Relaxed structures: Fm-3m Ar(100) on Fm-3m MgS(100)

5 cells of Ar(100) on 5 of MgS(100), with [03-1] along [01-3]; the film is strained by +0.1% and +0.1% in the plane and +0.1% along its normal. The learned potential PET-MAD placed the film on the substrate, for up to three pairs of terminations. DFT then relaxed up to 6 Å on each side of the interface, with the rest of the substrate held and the rest of the film rigid, and the same atoms of each slab alone.

The interface (Ar35Mg35S35), relaxed in r2SCAN+rVV10:
105
Lattice="3.6629 7.3259 0 -7.3259 3.6629 0 0 0 50.4" pbc="T T F"
S -1.833 1.828 7.323
S -5.496 5.491 7.323
S -1.833 5.491 7.323
S 1.83 5.491 7.323
S -1.833 9.153 7.323
Mg -3.666 3.662 7.507
Mg -0.003 3.662 7.507
Mg -3.666 7.325 7.507
Mg -0.003 7.325 7.507
Mg 3.66 7.325 7.507
Mg -1.832 1.831 9.935
Mg -5.495 5.494 9.935
Mg -1.832 5.494 9.935
Mg 1.831 5.494 9.935
Mg -1.832 9.156 9.935
S -3.664 3.66 10.014
S -0.001 3.66 10.014
S -3.664 7.323 10.014
S -0.001 7.323 10.014
S -3.664 10.986 10.014
Mg 0 0 12.578
S -1.832 1.831 12.578
Mg -3.663 3.663 12.578
Mg 0 3.663 12.578
S -5.494 5.494 12.578
S -1.832 5.494 12.578
S 1.831 5.494 12.578
Mg -3.663 7.326 12.578
Mg 0 7.326 12.578
S -1.832 9.157 12.578
S 0 0 15.168
Mg -1.832 1.831 15.168
S -3.663 3.663 15.168
S 0 3.663 15.168
Mg -5.494 5.494 15.168
Mg -1.832 5.494 15.168
Mg 1.831 5.494 15.168
S -3.663 7.326 15.168
S 0 7.326 15.168
Mg -1.832 9.157 15.168
Mg 0 0 17.759
S -1.832 1.831 17.759
Mg -3.663 3.663 17.759
Mg 0 3.663 17.759
S -5.494 5.494 17.759
S -1.832 5.494 17.759
S 1.831 5.494 17.759
Mg -3.663 7.326 17.759
Mg 0 7.326 17.759
S -1.832 9.157 17.759
S 0 0 20.346
S -3.663 3.663 20.346
S 0.001 3.663 20.346
S -3.662 7.325 20.346
S 0.001 7.326 20.347
Mg -1.831 1.832 20.411
Mg -5.494 5.494 20.411
Mg -1.831 5.494 20.41
Mg 1.832 5.494 20.41
Mg -1.831 9.157 20.41
Mg -7.325 3.663 22.858
Mg -3.662 3.663 22.859
Mg 0.001 3.663 22.857
Mg -3.662 7.326 22.858
Mg 0.001 7.326 22.859
S -1.829 1.832 23.041
S -5.494 5.494 23.044
S -1.83 5.493 23.04
S 1.833 5.493 23.041
S -1.831 9.158 23.039
Ar 0.002 7.328 26.134
Ar -3.595 7.27 26.235
Ar -3.704 3.603 26.274
Ar 3.623 7.266 26.299
Ar 0.009 3.68 26.408
Ar -1.962 9.746 29.426
Ar -0.553 1.714 29.542
Ar -2.686 4.706 29.571
Ar -4.953 7.589 29.563
Ar 0.237 6.834 29.654
Ar -3.08 2.089 32.2
Ar -0.15 4.287 32.2
Ar -5.278 5.019 32.2
Ar 2.78 6.485 32.2
Ar -2.348 7.217 32.2
Ar -0.516 1.723 34.79
Ar -2.714 4.653 34.79
Ar 0.216 6.851 34.79
Ar -4.912 7.584 34.79
Ar -1.981 9.781 34.79
Ar -3.08 2.089 37.38
Ar -0.15 4.287 37.38
Ar -5.278 5.019 37.38
Ar 2.78 6.485 37.38
Ar -2.348 7.217 37.38
Ar -0.52 1.713 40.163
Ar -2.718 4.643 40.163
Ar 0.212 6.841 40.163
Ar -4.916 7.573 40.163
Ar -1.986 9.771 40.163
Ar -3.102 2.068 42.894
Ar -0.172 4.266 42.894
Ar -5.3 4.998 42.894
Ar 2.759 6.463 42.894
Ar -2.369 7.196 42.894

The strained slab of Fm-3m Ar(100) alone (Ar35), relaxed in r2SCAN+rVV10:
35
Lattice="3.6629 7.3259 0 -7.3259 3.6629 0 0 0 30.24" pbc="T T F"
Ar 2.799 6.436 7.047
Ar -3.07 2.037 7.061
Ar -0.148 4.249 7.059
Ar -5.266 4.97 7.058
Ar -2.335 7.17 7.066
Ar -0.503 1.689 9.795
Ar -2.692 4.616 9.787
Ar 0.238 6.82 9.79
Ar -4.889 7.547 9.797
Ar -1.958 9.741 9.782
Ar -3.046 2.069 12.5
Ar -0.116 4.267 12.5
Ar -5.244 5 12.5
Ar 2.815 6.465 12.5
Ar -2.314 7.197 12.5
Ar -0.482 1.703 15.09
Ar -2.68 4.633 15.09
Ar 0.251 6.831 15.09
Ar -4.878 7.564 15.09
Ar -1.947 9.761 15.09
Ar -3.046 2.069 17.68
Ar -0.116 4.267 17.68
Ar -5.244 5 17.68
Ar 2.815 6.465 17.68
Ar -2.314 7.197 17.68
Ar -0.486 1.693 20.463
Ar -2.684 4.623 20.463
Ar 0.246 6.821 20.463
Ar -4.882 7.553 20.463
Ar -1.952 9.751 20.463
Ar -3.068 2.048 23.193
Ar -0.137 4.246 23.193
Ar -5.266 4.978 23.193
Ar 2.793 6.444 23.193
Ar -2.335 7.176 23.193
